Relaxed point defects in YTa7O19 (P-6c2)

Each is one defect in a periodic cell, named by the atoms that it adds and removes. Nearby atoms may have rearranged, and its site needn't be the most stable one. Unless it was free, the lattice is the bulk crystal's, which may come from another functional.

One O vacancy (O113Ta42Y6, charge +2), loosely relaxed in r2SCAN:
161
Lattice="9.3167 5.379 0 0 10.758 0 0 0 19.904" pbc="T T T"
O 5.162 4.872 1.115
O 2.502 7.41 1.127
O 4.746 9.217 1.124
O 2.06 10.267 1.127
O 5.621 12.796 1.112
O 7.845 14.61 1.117
O 1.626 3.848 1.155
O 8.74 7.422 1.158
O 8.276 10.24 1.152
O 3.134 5.486 2.642
O 0.083 10.669 2.649
O 6.101 10.719 2.632
O 3.911 3.245 3.045
O 7.071 5.752 3.043
O 5.003 7.16 3.019
O 0.563 8.185 3.011
O 3.743 11.497 3.017
O 7.628 12.508 3.048
O 1.289 1.992 3.097
Ta 2.094 3.771 3.092
Ta 5.083 5.202 3.094
O 0.732 5.474 3.102
Ta 8.433 7.058 3.094
Ta 2.12 7.18 3.085
O 7.317 8.657 3.104
Ta 5.118 9.012 3.088
Ta 2.059 10.722 3.087
Ta 8.109 10.667 3.098
Ta 5.393 12.559 3.093
Ta 8.171 14.509 3.092
O 3.092 8.962 3.231
O 6.212 3.588 3.325
O 2.451 6.957 4.925
O 5.17 9.408 4.927
O 1.697 10.535 4.926
O 1.941 3.973 4.962
O 4.766 5.163 4.959
O 8.691 7.088 4.962
O 8.004 10.456 4.971
O 5.567 12.303 4.961
O 8.302 14.807 4.957
O 6.21 3.585 6.604
O 3.107 8.965 6.587
O 9.314 8.967 6.75
O 1.572 1.784 6.9
O 3.863 3.107 6.891
Ta 1.982 3.727 6.881
Ta 5.102 5.244 6.862
O 6.98 5.844 6.879
O 0.779 5.853 6.9
Ta 2.251 7.178 6.853
O 4.656 7.176 6.887
Ta 8.447 7.183 6.881
O 0.777 8.511 6.893
O 6.958 8.488 6.904
Ta 5.089 9.121 6.858
Ta 1.988 10.61 6.858
Ta 8.215 10.628 6.888
O 3.88 11.204 6.892
Ta 5.337 12.557 6.861
O 7.792 12.557 6.887
Ta 8.198 14.49 6.86
O 3.105 5.372 7.297
O 9.311 5.384 7.3
O 6.218 10.761 7.3
O 5.152 4.866 8.826
O 2.534 7.413 8.818
O 4.736 9.244 8.819
O 2.049 10.242 8.82
O 5.641 12.789 8.827
O 7.843 14.629 8.826
O 1.652 3.854 8.855
O 8.721 7.399 8.855
O 8.259 10.27 8.858
Ta -0.001 3.586 9.966
Ta 6.211 3.587 9.958
Y 3.105 5.377 9.981
Y 9.313 5.38 9.982
Ta 3.105 8.966 9.955
Y 6.213 10.762 9.983
O 0.586 2.038 11.062
O 4.573 3.857 11.052
O 1.047 4.869 11.061
O 7.265 4.866 11.053
O 3.684 7.414 11.052
O 1.468 9.234 11.05
O 7.678 9.228 11.061
O 4.158 10.243 11.05
O 6.792 12.794 11.054
O 0 0.001 12.543
O 3.105 5.38 12.543
O 6.21 10.759 12.543
O 2.331 3.13 13.002
Ta 4.221 3.723 13.047
Ta 7.33 5.232 13.049
O 5.448 5.849 12.991
O 1.538 7.171 12.997
Ta 3.973 7.171 13.045
O 7.752 7.172 13
O 5.438 8.507 12.999
Ta 1.116 9.101 13.044
Ta 4.223 10.611 13.046
O 2.341 11.228 12.995
O 8.551 11.225 12.999
Ta 7.078 12.55 13.049
O 4.643 12.551 12.992
O 8.544 13.885 12.995
Ta 0.866 1.792 13.052
Ta 1.118 5.231 13.052
Ta 7.327 9.103 13.051
O 0 3.588 13.267
O 6.211 3.588 13.259
O 3.105 8.967 13.256
O 0.625 1.555 14.936
O 4.138 4.059 14.927
O 1.446 5.148 14.936
O 7.661 5.146 14.928
O 3.73 6.936 14.928
O 1.034 9.433 14.928
O 7.244 9.434 14.936
O 4.549 10.526 14.928
O 6.833 12.31 14.929
O 0 3.588 16.622
O 6.211 3.589 16.606
O 3.105 8.968 16.61
Ta 0.865 1.791 16.805
Ta 4.22 3.721 16.796
Ta 1.121 5.231 16.803
Ta 7.328 5.235 16.797
Ta 3.973 7.172 16.796
Ta 1.115 9.103 16.796
Ta 7.327 9.106 16.805
Ta 4.224 10.611 16.796
Ta 7.082 12.55 16.798
O 2.329 3.131 16.865
O 5.448 5.852 16.86
O 1.541 7.173 16.868
O 7.752 7.174 16.867
O 5.435 8.511 16.866
O 2.341 11.225 16.868
O 8.552 11.223 16.868
O 4.643 12.551 16.86
O 8.545 13.885 16.858
O 3.108 5.382 17.324
O 0 10.757 17.323
O 6.208 10.76 17.325
O 0.576 2.028 18.818
O 4.57 3.858 18.8
O 1.061 4.865 18.82
O 7.266 4.871 18.801
O 3.69 7.416 18.811
O 1.464 9.232 18.812
O 7.675 9.241 18.819
O 4.154 10.25 18.813
O 6.797 12.79 18.801
Y 3.118 5.396 19.833
Y 0.007 10.739 19.833
Y 6.19 10.76 19.842
Ta 6.209 3.586 19.881
Ta 3.102 8.967 19.896
Ta 9.315 8.967 19.898

One Y vacancy (O114Ta42Y5, charge -3), loosely relaxed in r2SCAN:
161
Lattice="9.3167 5.379 0 0 10.758 0 0 0 19.904" pbc="T T T"
Ta 3.099 8.972 -0.002
Y 6.213 10.759 0.043
O 1.642 3.897 1.111
O 5.123 4.854 1.111
O 2.554 7.388 1.11
O 4.819 9.2 1.115
O 8.258 10.333 1.115
O 5.56 12.744 1.116
O 8.7 7.598 1.179
O 2.226 10.182 1.181
O 7.706 14.495 1.179
O 3.109 5.378 2.642
O 6.21 10.761 2.64
O 9.315 16.132 2.717
O 1.559 1.802 3.02
O 6.972 5.843 3.019
Ta 8.466 7.166 3.041
O 0.774 8.486 3.021
Ta 1.977 10.612 3.044
Ta 8.2 14.495 3.04
O 3.858 3.114 3.06
Ta 1.974 3.744 3.087
Ta 5.103 5.233 3.087
O 0.781 5.832 3.063
Ta 2.252 7.18 3.088
O 4.673 7.17 3.063
O 6.975 8.512 3.098
Ta 5.091 9.115 3.09
Ta 8.202 10.611 3.091
O 3.884 11.216 3.099
O 7.782 12.541 3.102
Ta 5.338 12.557 3.089
O 0.005 3.593 3.37
O 6.2 3.583 3.362
O 3.113 8.955 3.366
O 2.083 4.058 4.987
O 4.77 5.154 4.986
O 2.472 6.927 4.987
O 8.677 6.963 4.98
O 5.185 9.442 5
O 1.694 10.518 4.982
O 7.871 10.53 5.002
O 5.581 12.308 4.999
O 8.261 14.793 4.979
O 0.003 3.591 6.673
O 6.206 3.586 6.674
O 3.109 8.96 6.673
Ta 8.456 7.173 6.83
Ta 1.987 10.617 6.833
Ta 8.199 14.501 6.828
O 1.566 1.799 6.9
O 3.871 3.116 6.92
Ta 1.989 3.738 6.853
Ta 5.095 5.241 6.853
O 0.771 5.839 6.919
O 6.981 5.836 6.902
Ta 2.242 7.173 6.852
O 4.674 7.176 6.916
O 0.768 8.496 6.904
O 6.98 8.498 6.929
Ta 5.097 9.119 6.855
Ta 8.198 10.622 6.857
O 3.877 11.214 6.925
Ta 5.349 12.549 6.853
O 7.775 12.557 6.925
O 0.001 0.001 7.345
O 3.107 5.38 7.36
O 6.212 10.759 7.374
O 8.737 7.406 8.847
O 2.047 10.254 8.847
O 7.853 14.623 8.846
O 1.648 3.848 8.852
O 5.164 4.889 8.852
O 2.51 7.409 8.852
O 4.747 9.234 8.858
O 8.267 10.258 8.86
O 5.622 12.791 8.859
Ta 6.222 3.593 9.949
Y 6.211 10.76 9.948
Y -0.001 0.002 9.95
Ta 0.001 3.576 9.95
Y 3.106 5.381 9.953
Ta 3.096 8.972 9.951
O 4.568 3.853 11.043
O 1.054 4.874 11.043
O 3.694 7.412 11.045
O 7.667 9.223 11.049
O 0.582 2.028 11.058
O 7.273 4.87 11.057
O 1.462 9.24 11.057
O 4.156 10.262 11.05
O 6.809 12.79 11.05
O 3.107 5.381 12.529
O 6.213 10.76 12.541
O 0.002 0.002 12.56
O 2.331 3.129 12.979
Ta 4.22 3.729 13.043
Ta 1.126 5.233 13.046
O 5.45 5.846 12.976
O 1.542 7.176 12.976
Ta 3.971 7.166 13.047
O 7.752 7.175 13.001
O 5.44 8.507 12.985
Ta 7.328 9.106 13.047
Ta 4.229 10.61 13.05
O 2.345 11.226 12.999
O 8.556 11.23 12.98
Ta 7.078 12.549 13.047
O 4.645 12.552 12.982
O 8.543 13.887 13.003
Ta 0.863 1.79 13.072
Ta 7.336 5.228 13.072
Ta 1.118 9.111 13.071
O 6.21 3.584 13.23
O 3.113 8.968 13.23
O 9.315 8.973 13.229
O 0.638 1.588 14.923
O 4.137 4.059 14.9
O 7.628 5.142 14.924
O 1.45 5.152 14.901
O 3.734 6.931 14.902
O 1.056 9.411 14.923
O 7.238 9.432 14.913
O 4.555 10.537 14.915
O 6.846 12.308 14.913
O 3.113 8.972 16.538
O 9.314 8.972 16.537
O 6.213 14.341 16.535
O 2.342 3.149 16.799
Ta 4.233 3.732 16.81
Ta 1.121 5.221 16.811
O 5.434 5.85 16.802
O 1.55 7.158 16.803
Ta 3.967 7.179 16.813
O 5.44 8.517 16.837
Ta 7.34 9.114 16.813
Ta 4.227 10.6 16.815
O 8.547 11.222 16.839
O 4.656 12.551 16.839
Ta 7.065 12.555 16.814
Ta 0.869 1.784 16.861
Ta 7.339 5.237 16.859
O 7.736 7.185 16.882
Ta 1.108 9.105 16.859
O 2.365 11.246 16.883
O 8.544 13.865 16.883
O 0.003 0.002 17.177
O 3.108 5.383 17.263
O 6.212 10.76 17.257
O 0.617 2.217 18.721
O 7.093 4.803 18.72
O 1.614 9.123 18.718
O 4.499 3.823 18.787
O 1.063 4.951 18.788
O 3.761 7.368 18.788
O 7.674 9.278 18.791
O 4.198 10.236 18.793
O 6.763 12.766 18.792
Ta 0 3.579 19.901
Ta 6.219 3.591 19.899
Y 3.107 5.382 19.863

One Ta vacancy (O114Ta41Y6, charge -5), loosely relaxed in r2SCAN:
161
Lattice="9.3167 5.379 0 0 10.758 0 0 0 19.904" pbc="T T T"
Y 0.001 0.005 0.003
Ta 6.209 3.588 0.03
Y 3.104 5.378 0.006
Y 6.213 10.757 0.004
O 2.097 3.771 1.064
O 8.435 7.057 1.066
O 2.577 7.417 1.116
O 4.707 9.282 1.117
O 2.027 10.196 1.117
O 8.104 10.688 1.068
O 5.198 4.871 1.159
O 5.604 12.827 1.158
O 7.827 14.58 1.158
O 3.157 5.41 2.716
O -0.001 10.695 2.718
O 6.155 10.788 2.716
Ta 1.976 3.726 2.875
Ta 8.441 7.185 2.877
Ta 8.211 10.621 2.881
O 1.521 1.763 2.979
O 0.821 5.812 2.976
O 6.965 8.549 2.979
Ta 5.122 5.25 3.137
Ta 2.26 7.164 3.092
O 4.703 7.196 3.073
O 0.763 8.449 3.068
O 9.313 8.964 3.082
Ta 5.087 9.139 3.091
Ta 1.969 10.607 3.091
O 3.838 11.235 3.068
Ta 5.318 12.574 3.137
Ta 8.19 14.464 3.136
O 3.872 3.106 3.153
O 6.97 5.838 3.152
O 7.782 12.563 3.154
O 3.103 8.965 3.315
O 6.209 3.586 3.387
O 8.668 6.978 4.95
O 2.043 4.019 4.951
O 4.776 5.161 5.029
O 2.484 6.963 4.992
O 5.144 9.434 4.992
O 1.684 10.502 4.992
O 7.921 10.518 4.953
O 5.564 12.311 5.027
O 8.293 14.804 5.028
O 6.21 3.587 6.68
O 3.103 8.964 6.689
O 9.316 8.963 6.706
Ta 1.981 3.767 6.769
Ta 8.481 7.163 6.769
Ta 8.176 10.597 6.773
O 1.558 1.795 6.863
O 3.874 3.123 6.937
Ta 5.104 5.244 6.887
O 0.775 5.828 6.865
O 6.985 5.834 6.933
Ta 2.228 7.166 6.857
O 4.682 7.178 6.939
O 0.759 8.481 6.943
O 6.98 8.507 6.866
Ta 5.104 9.11 6.856
Ta 1.991 10.633 6.858
O 3.869 11.225 6.941
Ta 5.34 12.561 6.885
O 7.767 12.553 6.931
Ta 8.196 14.484 6.885
O 3.102 5.384 7.354
O 0.007 10.757 7.352
O 6.206 10.754 7.357
O 1.645 3.854 8.846
O 8.725 7.405 8.847
O 8.262 10.262 8.847
O 5.156 4.874 8.872
O 2.497 7.402 8.854
O 4.761 9.219 8.854
O 2.058 10.278 8.854
O 5.629 12.79 8.872
O 7.848 14.619 8.87
Ta 3.104 8.965 9.934
Ta -0.001 3.586 9.952
Ta 6.21 3.588 9.971
Y 3.033 5.339 9.951
Y 9.315 5.461 9.952
Y 6.279 10.719 9.951
O 4.55 3.838 11.049
O 7.26 4.895 11.049
O 3.687 7.41 11.033
O 1.464 9.236 11.031
O 4.161 10.246 11.032
O 0.59 2.027 11.058
O 1.055 4.878 11.057
O 7.665 9.23 11.057
O 6.819 12.783 11.05
O 9.311 5.379 12.549
O 6.212 10.765 12.548
O 3.11 5.374 12.552
O 2.329 3.134 13.041
Ta 4.21 3.717 13.046
Ta 7.332 5.244 13.048
O 5.457 5.86 12.961
O 1.543 7.17 12.969
Ta 3.979 7.176 13.018
O 7.761 7.172 13.039
O 5.435 8.515 12.973
Ta 1.118 9.095 13.017
Ta 4.216 10.611 13.02
O 2.338 11.22 12.967
O 8.545 11.218 13.038
Ta 7.088 12.542 13.047
O 4.633 12.553 12.962
O 8.546 13.876 12.965
Ta 0.835 1.78 13.135
Ta 1.145 5.209 13.136
Ta 7.333 9.137 13.132
O 0 3.588 13.196
O 6.21 3.589 13.214
O 3.105 8.965 13.222
O 4.17 4.046 14.912
O 7.634 5.125 14.912
O 3.749 6.935 14.876
O 1.025 9.419 14.875
O 4.541 10.542 14.877
O 6.825 12.347 14.912
O 0.647 1.602 14.954
O 1.396 5.141 14.953
O 7.274 9.396 14.952
O 3.104 8.967 16.518
O 6.209 3.589 16.591
Ta 4.22 3.749 16.813
Ta 7.349 5.217 16.813
O 5.487 5.873 16.836
O 1.532 7.182 16.753
Ta 3.993 7.191 16.768
O 5.432 8.497 16.75
O 9.314 8.969 16.826
Ta 1.12 9.076 16.767
Ta 4.193 10.622 16.768
O 2.352 11.23 16.751
Ta 7.053 12.541 16.814
O 4.607 12.575 16.837
O 8.54 13.849 16.833
O 2.337 3.182 16.928
O 7.797 7.141 16.93
O 8.503 11.211 16.927
Ta 0.868 1.804 17.03
Ta 1.105 5.232 17.027
Ta 7.329 9.094 17.025
O 3.159 5.411 17.181
O 6.156 10.793 17.18
O 9.315 16.078 17.183
O 3.708 7.446 18.747
O 1.485 9.202 18.746
O 4.117 10.249 18.747
O 0.888 1.675 18.84
O 4.605 3.907 18.788
O 7.289 4.817 18.79
O 1.217 5.305 18.84
O 7.216 9.159 18.836
O 6.735 12.797 18.788
Ta 3.103 8.966 19.872

One Ta vacancy (O114Ta41Y6, charge -4, atomic moments summing to 0.9 μB), loosely relaxed in r2SCAN:
161
Lattice="9.3167 5.379 0 0 10.758 0 0 0 19.904" pbc="T T T"
Ta 6.209 3.589 0.028
Y 3.128 5.392 0.007
Y 0.001 10.732 0.001
Y 6.186 10.773 0.005
O 2.102 3.776 1.056
O 8.435 7.048 1.057
O 2.58 7.418 1.117
O 4.705 9.284 1.117
O 2.026 10.193 1.118
O 8.098 10.689 1.058
O 5.2 4.874 1.159
O 5.599 12.829 1.157
O 7.827 14.577 1.158
O 3.156 5.41 2.709
O 0 10.696 2.71
O 6.155 10.788 2.705
Ta 1.982 3.729 2.884
Ta 8.442 7.18 2.889
Ta 8.206 10.62 2.892
O 1.517 1.768 2.973
O 0.818 5.805 2.969
O 6.975 8.553 2.973
O 9.314 8.963 3.05
O 3.868 3.108 3.143
Ta 5.118 5.251 3.14
O 6.974 5.841 3.144
Ta 2.255 7.166 3.095
O 4.709 7.195 3.068
O 0.758 8.445 3.063
Ta 5.087 9.136 3.093
Ta 1.972 10.61 3.095
O 3.837 11.238 3.065
Ta 5.319 12.572 3.138
O 7.781 12.556 3.145
Ta 8.192 14.467 3.138
O 3.102 8.964 3.313
O 6.209 3.586 3.377
O 2.031 4.014 4.943
O 8.67 6.991 4.942
O 7.933 10.509 4.944
O 4.774 5.158 5.024
O 2.482 6.958 4.988
O 5.15 9.436 4.988
O 1.68 10.505 4.989
O 5.566 12.313 5.021
O 8.291 14.805 5.022
O -0.001 3.583 6.693
O 6.21 3.587 6.677
O 3.103 8.963 6.682
Ta 1.982 3.766 6.773
Ta 8.479 7.162 6.774
Ta 8.177 10.598 6.777
O 1.556 1.796 6.865
O 3.871 3.123 6.931
Ta 5.105 5.245 6.886
O 0.775 5.825 6.867
O 6.986 5.837 6.927
Ta 2.226 7.167 6.855
O 4.684 7.177 6.936
O 0.756 8.478 6.94
O 6.982 8.509 6.867
Ta 5.102 9.109 6.855
Ta 1.993 10.634 6.856
O 3.87 11.226 6.936
O 7.767 12.55 6.923
Ta 5.339 12.561 6.883
Ta 8.196 14.483 6.884
O 0.006 10.756 7.347
O 3.103 5.384 7.35
O 6.206 10.754 7.352
O 1.641 3.857 8.841
O 8.729 7.407 8.841
O 8.262 10.257 8.842
O 5.156 4.873 8.868
O 2.5 7.402 8.852
O 4.759 9.222 8.851
O 2.056 10.274 8.851
O 5.631 12.791 8.867
O 7.847 14.62 8.866
Ta 3.104 8.965 9.933
Ta 0 3.586 9.952
Ta 6.21 3.588 9.972
Y 3.038 5.341 9.951
Y 9.316 5.455 9.952
Y 6.274 10.722 9.952
O 3.686 7.41 11.037
O 1.464 9.236 11.035
O 4.161 10.245 11.036
O 0.586 2.029 11.063
O 4.552 3.841 11.052
O 1.055 4.873 11.062
O 7.262 4.892 11.052
O 7.669 9.233 11.062
O 6.815 12.784 11.053
O 3.11 5.375 12.557
O 9.311 5.379 12.554
O 6.212 10.765 12.553
O 2.326 3.135 13.039
Ta 4.21 3.715 13.047
Ta 7.331 5.244 13.05
O 5.459 5.863 12.964
O 1.541 7.168 12.976
Ta 3.98 7.176 13.019
O 7.763 7.174 13.037
O 5.438 8.516 12.982
Ta 1.117 9.094 13.018
Ta 4.215 10.611 13.021
O 2.336 11.222 12.975
O 8.545 11.215 13.037
Ta 7.088 12.543 13.049
O 4.631 12.552 12.967
O 8.547 13.874 12.969
Ta 0.837 1.78 13.131
Ta 1.144 5.211 13.132
Ta 7.333 9.136 13.127
O 0.001 3.589 13.21
O 6.21 3.59 13.22
O 3.104 8.965 13.225
O 4.165 4.048 14.915
O 7.637 5.129 14.916
O 3.747 6.935 14.881
O 1.026 9.422 14.88
O 4.541 10.539 14.883
O 6.827 12.342 14.916
O 0.645 1.616 14.961
O 1.385 5.133 14.962
O 7.288 9.39 14.96
O 3.105 8.967 16.528
O 6.209 3.59 16.593
Ta 4.22 3.744 16.81
Ta 7.346 5.22 16.81
O 5.489 5.88 16.84
O 1.531 7.178 16.76
Ta 3.991 7.187 16.766
O 5.438 8.501 16.76
Ta 1.118 9.079 16.765
Ta 4.196 10.622 16.767
O 2.348 11.233 16.762
Ta 7.056 12.543 16.812
O 4.604 12.574 16.841
O 8.543 13.844 16.836
O 2.331 3.183 16.933
O -0.001 3.59 16.858
O 7.803 7.148 16.935
O 8.504 11.202 16.932
Ta 0.868 1.798 17.02
Ta 1.11 5.235 17.018
Ta 7.328 9.099 17.012
O 3.159 5.41 17.188
O 6.157 10.792 17.191
O 9.314 16.079 17.191
O 3.711 7.448 18.747
O 1.484 9.198 18.746
O 4.114 10.252 18.748
O 0.884 1.668 18.849
O 4.606 3.91 18.786
O 7.289 4.816 18.788
O 1.224 5.311 18.847
O 7.211 9.162 18.846
O 6.732 12.798 18.788
Ta 3.102 8.965 19.875

One interstitial O atom (O115Ta42Y6, charge -2), loosely relaxed in r2SCAN:
163
Lattice="9.3167 5.379 0 0 10.758 0 0 0 19.904" pbc="T T T"
Ta 0.006 3.56 0.001
Y 6.204 10.761 0.013
Ta 6.277 14.335 0.073
Y 9.266 16.068 0.143
O 1.663 3.823 1.083
O 5.152 4.877 1.095
O 2.52 7.398 1.08
O 8.732 7.384 1.115
O 4.709 9.209 1.092
O 8.263 10.226 1.073
O 2.042 10.263 1.106
O 5.541 12.789 1.064
O 7.847 14.567 1.164
O 6.17 10.75 2.519
O 3.093 5.357 2.586
O 9.226 5.364 2.701
O 6.808 6.09 2.948
O 0.835 8.549 2.896
O 7.621 12.481 2.892
O 1.636 1.777 3.019
O 0.733 5.862 3.019
O 4.539 7.213 3.046
O 6.98 8.627 3.05
O 3.904 3.117 3.055
Ta 1.999 3.71 3.088
Ta 5.088 5.268 3.088
Ta 2.246 7.161 3.092
Ta 8.367 7.186 3.1
Ta 5.019 9.181 3.098
Ta 1.943 10.609 3.094
Ta 8.156 10.569 3.082
O 3.909 11.161 3.067
Ta 5.397 12.57 3.083
O 0.018 3.57 3.23
O 6.26 3.636 3.302
O 3.067 8.981 3.374
Ta 8.287 14.321 3.432
O 2.051 4.022 4.977
O 8 4.69 4.975
O 4.783 5.186 4.975
O 2.412 6.919 4.975
O 8.653 7.114 4.976
O 5.202 9.444 4.975
O 1.595 10.527 4.975
O 7.884 10.516 4.976
O 5.594 12.327 4.975
O 8.742 13.23 4.976
Ta 8.287 14.322 6.519
O 6.26 3.637 6.649
O 3.066 8.98 6.576
O 0.019 3.569 6.723
O 1.645 1.775 6.934
O 3.909 3.12 6.896
Ta 2.002 3.704 6.865
Ta 5.084 5.266 6.863
O 0.729 5.869 6.931
Ta 2.244 7.16 6.86
O 4.538 7.213 6.904
Ta 8.361 7.186 6.852
O 6.979 8.629 6.901
Ta 5.017 9.181 6.853
Ta 1.944 10.607 6.858
Ta 8.157 10.569 6.869
O 3.912 11.157 6.881
Ta 5.401 12.569 6.866
O 6.806 6.09 7.002
O 0.836 8.552 7.056
O 7.618 12.482 7.056
O 9.227 5.367 7.249
O 3.091 5.357 7.365
O 6.171 10.75 7.433
O 8.732 7.384 8.835
O 2.043 10.265 8.846
O 7.847 14.569 8.787
O 1.663 3.824 8.868
O 5.153 4.879 8.857
O 2.52 7.398 8.87
O 4.709 9.21 8.859
O 8.264 10.229 8.88
O 5.542 12.79 8.886
Y 9.266 16.068 9.807
Ta 0.005 3.561 9.95
Y 6.203 10.761 9.935
Ta 6.275 14.335 9.877
Y 3.127 5.347 9.965
Ta 3.082 8.95 9.955
O 6.823 12.781 11.048
O 0.559 2.004 11.067
O 4.599 3.867 11.073
O 1.053 4.844 11.066
O 7.302 4.856 11.053
O 3.688 7.406 11.071
O 1.434 9.23 11.057
O 7.676 9.206 11.067
O 4.154 10.236 11.063
O 6.213 10.744 12.545
O 3.105 5.374 12.557
O 0.006 10.747 12.637
Ta 0.883 1.777 13.04
O 2.346 3.122 12.99
Ta 4.24 3.722 13.03
Ta 1.12 5.21 13.048
Ta 7.338 5.224 13.042
O 5.446 5.844 12.995
O 1.533 7.151 12.997
Ta 3.971 7.162 13.049
O 7.729 7.166 12.999
O 5.43 8.508 13.009
Ta 1.105 9.083 13.044
Ta 7.334 9.094 13.044
Ta 4.232 10.595 13.044
O 2.368 11.239 12.99
O 8.547 11.199 12.997
O 4.676 12.54 12.998
Ta 7.066 12.536 13.036
O 8.548 13.855 13.001
O 3.097 8.958 13.247
O 0.005 3.568 13.265
O 6.226 14.341 13.252
O 0.647 1.563 14.928
O 4.163 4.043 14.928
O 1.45 5.128 14.928
O 7.637 5.138 14.928
O 3.719 6.932 14.928
O 1.049 9.405 14.927
O 7.249 9.427 14.927
O 4.548 10.509 14.928
O 6.85 12.31 14.928
O 0.006 3.569 16.591
O 3.097 8.958 16.608
O 6.227 14.342 16.604
Ta 0.884 1.778 16.814
Ta 4.24 3.724 16.824
Ta 1.12 5.212 16.808
Ta 7.339 5.225 16.812
Ta 3.972 7.163 16.807
O 5.431 8.509 16.847
Ta 1.106 9.085 16.811
Ta 7.335 9.095 16.81
Ta 4.233 10.595 16.811
Ta 7.067 12.537 16.818
O 2.346 3.123 16.866
O 5.447 5.844 16.86
O 1.533 7.152 16.86
O 7.729 7.167 16.857
O 2.369 11.239 16.865
O 8.548 11.2 16.858
O 4.676 12.541 16.858
O 8.549 13.857 16.855
O 0.007 10.749 17.219
O 3.106 5.375 17.298
O 6.214 10.745 17.312
O 0.562 2.005 18.788
O 4.599 3.869 18.782
O 1.054 4.845 18.79
O 7.302 4.858 18.803
O 3.691 7.408 18.784
O 1.436 9.232 18.798
O 7.678 9.208 18.788
O 4.154 10.238 18.793
O 6.825 12.781 18.808
Y 3.127 5.347 19.89
Ta 3.083 8.95 19.901

One interstitial O atom (O115Ta42Y6, charge -1, atomic moments summing to 0.9 μB), loosely relaxed in r2SCAN:
163
Lattice="9.3167 5.379 0 0 10.758 0 0 0 19.904" pbc="T T T"
Y 6.204 10.757 0.012
Ta 6.24 14.333 0.041
Y 9.288 16.104 0.079
O 1.648 3.836 1.097
O 5.15 4.867 1.11
O 2.516 7.398 1.091
O 8.723 7.398 1.11
O 4.721 9.214 1.096
O 2.043 10.249 1.104
O 8.257 10.219 1.083
O 5.555 12.791 1.077
O 7.826 14.607 1.163
O 3.091 5.359 2.598
O 9.27 5.378 2.631
O 6.18 10.741 2.556
O 7.673 12.499 2.825
O 1.609 1.782 3.026
O 0.732 5.874 3.032
O 6.887 5.968 3.014
O 4.599 7.19 3.044
O 0.791 8.517 2.971
O 6.971 8.566 3.049
O 3.894 3.111 3.053
Ta 1.998 3.705 3.091
Ta 5.088 5.251 3.096
Ta 2.241 7.154 3.09
Ta 8.396 7.188 3.093
Ta 5.042 9.146 3.096
Ta 1.967 10.613 3.092
Ta 8.171 10.598 3.077
O 3.895 11.178 3.051
Ta 5.384 12.554 3.09
Ta 8.238 14.409 3.242
O 0.01 3.581 3.261
O 3.075 8.963 3.329
O 6.234 3.607 3.351
O 2.054 4.035 4.975
O 4.755 5.17 4.976
O 2.432 6.93 4.975
O 8.673 7.052 4.975
O 5.176 9.436 4.976
O 1.66 10.533 4.976
O 7.887 10.566 4.976
O 5.588 12.293 4.975
O 8.388 13.402 4.975
O 8.273 15.407 4.975
O 6.234 3.607 6.599
O 3.075 8.964 6.622
O 0.009 3.582 6.689
Ta 8.238 14.41 6.71
O 1.609 1.783 6.924
O 3.894 3.112 6.897
Ta 1.998 3.706 6.86
Ta 5.088 5.251 6.856
O 0.733 5.874 6.918
O 6.887 5.966 6.935
Ta 2.241 7.155 6.861
O 4.6 7.19 6.906
Ta 8.396 7.188 6.858
O 6.97 8.566 6.902
Ta 5.042 9.145 6.856
Ta 1.968 10.613 6.861
Ta 8.172 10.599 6.875
O 3.894 11.179 6.898
Ta 5.383 12.554 6.862
O 0.792 8.518 6.98
O 7.674 12.5 7.125
O 9.27 5.378 7.319
O 3.092 5.36 7.353
O 6.18 10.742 7.394
O 5.151 4.869 8.842
O 8.724 7.398 8.841
O 2.043 10.25 8.847
O 7.826 14.609 8.788
O 1.648 3.838 8.854
O 2.516 7.399 8.859
O 4.721 9.216 8.855
O 8.258 10.223 8.869
O 5.556 12.792 8.873
Y 6.203 10.757 9.939
Ta 6.239 14.333 9.911
Y 9.288 16.105 9.872
Ta 0.001 3.569 9.955
Y 3.114 5.358 9.959
Ta 3.09 8.953 9.956
O 6.813 12.782 11.047
O 0.569 2.007 11.061
O 4.59 3.866 11.064
O 1.055 4.852 11.061
O 7.291 4.852 11.054
O 3.686 7.403 11.066
O 1.444 9.228 11.06
O 7.675 9.213 11.065
O 4.154 10.237 11.061
O 6.21 10.746 12.545
O 3.105 5.374 12.556
O 0.005 10.747 12.606
Ta 0.88 1.777 13.043
O 2.34 3.127 12.992
Ta 4.235 3.726 13.038
Ta 1.12 5.21 13.049
Ta 7.336 5.227 13.044
O 5.444 5.839 12.996
O 1.532 7.152 12.998
Ta 3.97 7.164 13.048
O 7.732 7.165 12.999
O 5.432 8.504 13.007
Ta 1.104 9.08 13.046
Ta 7.33 9.097 13.046
Ta 4.228 10.599 13.046
O 2.366 11.243 12.992
O 8.546 11.2 12.997
O 4.669 12.545 12.995
Ta 7.066 12.535 13.04
O 8.546 13.856 13.001
O 3.097 8.96 13.249
O 0.003 3.568 13.259
O 6.222 14.341 13.252
O 0.64 1.556 14.928
O 4.155 4.044 14.928
O 1.448 5.129 14.928
O 7.647 5.135 14.928
O 3.72 6.931 14.928
O 1.043 9.413 14.927
O 7.248 9.427 14.927
O 4.548 10.514 14.928
O 6.845 12.309 14.928
O 0.003 3.569 16.596
O 3.097 8.961 16.607
O 6.223 14.341 16.603
Ta 0.881 1.778 16.811
Ta 4.236 3.726 16.817
Ta 1.121 5.211 16.806
Ta 7.336 5.227 16.81
Ta 3.97 7.165 16.806
O 5.432 8.505 16.85
Ta 1.104 9.081 16.808
Ta 7.331 9.098 16.808
Ta 4.229 10.6 16.809
Ta 7.067 12.536 16.815
O 2.341 3.128 16.864
O 5.444 5.84 16.86
O 1.533 7.153 16.859
O 7.733 7.166 16.858
O 2.366 11.244 16.863
O 8.547 11.2 16.859
O 4.669 12.546 16.862
O 8.547 13.857 16.855
O 0.005 10.748 17.25
O 3.106 5.375 17.299
O 6.21 10.747 17.31
O 0.571 2.007 18.794
O 4.591 3.868 18.791
O 1.056 4.853 18.794
O 7.291 4.854 18.801
O 3.688 7.404 18.789
O 1.446 9.23 18.795
O 7.677 9.215 18.789
O 4.155 10.238 18.795
O 6.815 12.783 18.808
Ta 0.002 3.569 19.899
Y 3.114 5.359 19.896
Ta 3.09 8.952 19.899
